Relaxed surfaces of Sr2CaAlFO4 (Ima2)

Miller indices refer to the conventional cell with roughly a = 10.9 Å, b = 6.6 Å, c = 6.6 Å. A slab's termination, or an adsorbate's site, needn't be the most stable one. Unless it was free, the lattice is the bulk crystal's, which may come from another functional.

A (101) slab (8 Al, 8 Ca, 8 F, 32 O and 16 Sr atoms), relaxed in r2SCAN with the first 30 atoms held:
72
Lattice="7.2225 0 0 1.1468 11.7734 0 0 0 26.7544" pbc="T T F"
Sr 0.421 2.722 11.472
Sr 4.605 8.609 11.472
O 2.816 2.471 11.728
O 7.001 8.357 11.728
Al 4.557 2.352 11.965
Sr 3.057 5.305 12.001
Al 1.519 8.238 11.965
Sr 7.242 11.192 12.001
O 5.401 3.902 12.19
O 2.363 9.789 12.19
Ca 6.639 5.868 12.387
Ca 3.601 11.755 12.387
O 0.39 1.218 13.372
O 4.58 1.248 13.362
F 0.909 4.284 13.383
O 1.542 7.135 13.362
O 4.574 7.105 13.372
F 5.093 10.17 13.383
Sr 2.46 2.492 14.308
Sr 6.645 8.379 14.308
O 3.643 4.59 14.564
O 7.828 10.477 14.564
Al 0.37 0.191 14.801
Sr 6.093 3.144 14.837
Al 4.555 6.078 14.801
Sr 3.055 9.031 14.837
O 6.307 5.867 15.026
O 3.27 11.754 15.026
Ca 1.405 5.737 15.222
Ca 5.589 11.624 15.222
F 4.995 2.985 7.915
O 4.196 0.068 8.071
O 1.246 6.059 8.07
Sr 6.374 1.088 8.391
Sr 3.447 6.819 8.497
O 0.764 3.037 8.91
O 4.825 8.896 8.878
Sr 3.08 1.904 9.145
Al 1.421 4.673 9.136
Al 5.624 10.489 9.107
Sr 7.175 7.644 9.297
O 7.443 10.292 9.322
O 3.188 4.594 9.531
Ca 5.551 4.147 9.688
Ca 2.545 10.101 9.757
F 1.009 0.442 10.397
F 5.185 6.365 10.369
O 2.326 7.801 10.444
O 5.425 1.821 10.53
O 7.72 5.138 10.607
O 4.804 10.923 10.667
O 1.138 3.603 16.028
O 5.397 9.271 16.097
O 6.705 0.833 16.189
O 3.708 6.617 16.262
F 3.947 2.005 16.379
F 0.901 7.884 16.358
Sr 3.403 4.208 17.193
Sr 7.591 10.2 17.23
O 2.812 9.725 17.334
O 5.864 4.018 17.547
Sr 6.116 6.669 17.471
Al 0.445 3.956 17.64
Al 4.579 9.66 17.635
Sr 1.923 0.612 17.669
O 1.238 5.556 17.885
O 5.307 11.277 17.857
Ca 2.665 7.522 18.016
Ca 5.993 1.61 18.18
O 0.87 2.573 18.577
O 4.745 8.216 18.628
F 8.286 11.652 18.934

A (010) slab (8 Al, 8 Ca, 8 F, 32 O and 16 Sr atoms), relaxed in r2SCAN:
72
Lattice="6.6196 0 0 0 10.998 0 0 0 29.6774" pbc="T T F"
Ca 5.256 8.249 8.025
Sr 4.081 2.75 8.773
O 4.573 6.449 8.926
O 4.573 10.048 8.926
O 2.267 1.095 9.046
O 2.267 4.404 9.046
F 0.116 8.249 9.595
F 6.468 2.75 9.815
Al 3.369 0.003 9.859
Al 3.369 5.496 9.859
Sr 0.134 0.1 10.063
Sr 0.134 5.399 10.063
O 4.293 1.224 10.777
O 4.293 4.275 10.777
O 2.511 6.564 10.948
O 2.511 9.933 10.948
Ca 2.048 2.75 10.954
Sr 4.353 8.249 10.978
Ca 5.417 2.75 12.012
Sr 1.136 8.249 12.004
O 0.89 1.166 12.202
O 0.89 4.333 12.202
O 5.695 6.641 12.23
O 5.695 9.856 12.23
F 3.278 2.75 13.079
Sr 3.34 0.005 13.159
Sr 3.34 5.494 13.159
Al 6.614 5.506 13.213
Al 6.614 10.991 13.213
F 3.347 8.249 13.279
O 5.628 1.134 14.116
O 5.628 4.365 14.116
O 0.957 6.647 14.166
O 0.957 9.85 14.166
Sr 1.051 2.75 14.277
Ca 5.495 8.249 14.337
Ca 2.185 8.249 15.341
Sr 4.361 2.75 15.4
O 4.266 6.647 15.512
O 4.266 9.85 15.512
O 2.319 1.134 15.562
O 2.319 4.365 15.562
F 0.038 8.249 16.399
Sr 0.03 0.005 16.518
Sr 0.03 5.494 16.518
Al 3.304 5.506 16.464
Al 3.304 10.991 16.464
F 6.588 2.75 16.598
O 2.386 6.641 17.447
O 2.386 9.856 17.447
O 4.2 1.166 17.475
O 4.2 4.333 17.475
Ca 2.107 2.75 17.665
Sr 4.446 8.249 17.673
Ca 5.357 2.75 18.723
O 5.82 6.564 18.729
Sr 1.043 8.249 18.699
O 5.82 9.933 18.729
O 0.983 1.224 18.901
O 0.983 4.275 18.901
Sr 3.443 0.1 19.614
Sr 3.443 5.399 19.614
Al 0.06 0.003 19.818
Al 0.06 5.496 19.818
F 3.158 2.75 19.863
F 3.426 8.249 20.082
O 5.577 1.095 20.631
O 5.577 4.404 20.631
O 1.263 6.449 20.751
O 1.263 10.048 20.751
Sr 0.771 2.75 20.904
Ca 1.946 8.249 21.652

A (101) slab (4 Al, 4 Ca, 4 F, 16 O and 8 Sr atoms), relaxed in r2SCAN with the first 13 atoms held:
36
Lattice="6.6243 0 0 3.3122 6.4182 0 0 0 26.4875" pbc="T T F"
Ca 4.454 5.177 11.194
O 0.991 1.229 12.169
O 2.408 3.91 12.179
F 6.547 5.777 12.191
Sr 8.85 6.333 13.116
O 4.216 1.929 13.372
Al 3.312 3.421 13.609
Sr 6.624 3.443 13.645
O 4.303 4.882 13.834
Ca 2.17 0.465 14.03
F 6.702 1.065 15.027
O 2.321 2.935 15.005
O 7.528 5.616 15.015
O 7.776 5.137 7.722
O 4.428 1.572 8.021
Al 3.589 0.102 8.137
Sr 6.588 0.06 8.21
Ca 5.533 3.41 8.539
O 5.614 5.996 9.161
O 7.368 2.16 9.28
F 3.51 4.195 9.318
Sr 7.824 4.501 10.237
O 5.651 0.242 10.5
Al 6.593 1.715 10.802
O 5.611 3.199 10.934
Sr 3.296 1.76 10.986
O 5.552 3.679 16.096
Sr 4.456 1.57 16.164
Al 6.553 5.084 16.407
O 2.246 0.108 16.56
Sr 3.203 5.217 16.621
Ca 1.312 2.144 16.908
O 7.544 4.451 17.709
O 6.142 1.231 17.876
F 3.413 3 17.944
Sr 5.667 3.257 18.719

A (110) slab (8 Al, 8 Ca, 8 F, 32 O and 16 Sr atoms), relaxed in r2SCAN with the first 30 atoms held:
72
Lattice="7.2225 0 0 -1.1555 11.7672 0 0 0 26.7678" pbc="T T F"
Sr 2.609 4.872 11.42
Sr 5.642 10.756 11.42
O 0.213 4.692 11.73
O 3.246 10.576 11.73
Sr 4.159 1.516 11.908
Al 5.695 4.495 11.908
Sr -0.03 7.4 11.908
Al 1.506 10.379 11.908
O 1.812 0.144 12.086
O 4.846 6.027 12.086
Sr 0.569 2.2 12.396
Sr 3.603 8.083 12.396
O 5.672 3.443 13.343
O 1.483 9.327 13.343
F 6.236 0.493 13.393
O 2.639 3.441 13.374
F 2.047 6.376 13.393
O 5.673 9.325 13.374
Ca 0.575 4.72 14.305
Ca 3.609 10.603 14.305
O 3.545 0.816 14.483
O -0.644 6.699 14.483
Al 2.659 2.337 14.745
Sr 4.157 5.241 14.745
Al 5.693 8.22 14.745
Sr -0.032 11.125 14.745
O 0.906 2.176 15.008
O 3.94 8.06 15.008
Ca 5.809 2.021 15.186
Ca 1.62 7.905 15.186
F 5.169 5.008 7.901
O 5.915 2.214 8.025
O 1.634 8.238 8.021
Ca 3.95 3.226 8.506
Ca -0.381 8.949 8.65
O 2.236 5.153 8.821
O 5.466 11.001 8.8
Al 5.742 0.811 9.017
Sr -0.065 4.013 9.032
Al 1.553 6.792 9.026
Sr 3.05 9.751 9.202
O 3.931 0.591 9.259
O -0.217 6.73 9.438
Ca 4.67 6.286 9.596
Ca 1.619 0.448 9.659
F 2.051 2.593 10.242
F 5.075 8.526 10.253
O 0.696 9.873 10.415
O 4.826 3.905 10.495
O 2.494 7.254 10.485
O 6.547 1.257 10.572
O 1.843 5.679 15.954
O 4.775 11.392 16.009
O 3.564 2.927 16.145
F 6.349 4.168 16.233
O -0.681 8.725 16.222
F 2.133 10.038 16.235
Sr 3.759 0.547 17.123
Sr -0.383 6.343 17.097
O 1.298 0.111 17.241
Sr 4.108 8.801 17.384
Al 6.756 0.05 17.535
O 4.379 6.151 17.472
Sr 1.128 2.766 17.559
Al 2.578 6.045 17.556
O 6.061 1.679 17.757
O 1.823 7.656 17.79
Sr 0.37 9.666 18.177
Sr 4.405 3.682 18.292
O 2.103 4.717 18.552
O 5.343 10.438 18.593
F 3.02 1.882 18.922

A (211) slab (6 Al, 6 Ca, 6 F, 24 O and 12 Sr atoms), relaxed in r2SCAN with the first 22 atoms held:
54
Lattice="7.2225 0 0 -0.0043 9.3649 0 0 0 26.179" pbc="T T F"
Al 2.661 2.334 11.307
F 6.236 4.73 11.349
Al 2.659 7.016 11.307
F 6.305 9.303 11.265
O 0.906 7.048 11.613
Ca 5.809 7.032 11.849
O 3.545 5.647 12.02
O 3.57 8.344 12.019
Sr 4.758 0.803 13.086
O 2.638 2.366 13.086
O 6.828 2.384 13.112
Ca 4.764 3.965 13.078
Sr 1.123 4.647 13.112
Sr 1.121 9.329 13.112
O 6.002 5.648 14.112
O 5.997 8.345 14.085
Sr 3.76 7.022 14.256
O 1.364 7.067 14.611
F 3.272 4.622 14.83
F 3.202 0.05 14.914
Al 6.848 2.336 14.872
Al 6.846 7.018 14.872
O 4.009 1.512 7.913
F 2.292 4.315 7.892
Al 5.6 2.113 8.015
O 6.912 1.052 8.417
Ca 1.92 2.206 8.408
O 6.059 3.693 8.486
Sr 0.512 5.393 9.284
Sr 4.143 4.941 9.504
O 2.595 7.105 9.534
Sr 4.244 8.961 9.521
O 5.906 7.091 9.556
Ca 0.532 8.558 9.663
O 1.862 0.947 10.495
O 1.732 3.627 10.531
Sr 6.785 2.378 10.725
O 4.389 2.419 11.019
O 5.102 2.369 15.23
Ca 2.742 2.387 15.362
O 0.471 0.941 15.615
O 0.649 3.604 15.585
Ca 1.77 8.583 16.489
O 6.845 7.128 16.634
O 3.598 7.087 16.698
Sr 5.239 9.028 16.658
Sr 5.279 5.057 16.758
Sr 1.739 5.428 16.836
O 2.774 1.001 17.581
O 3.356 3.687 17.668
Sr 0.543 2.282 17.88
Al 3.987 2.139 18.028
O 5.549 1.552 18.307
F 7.163 4.518 18.273
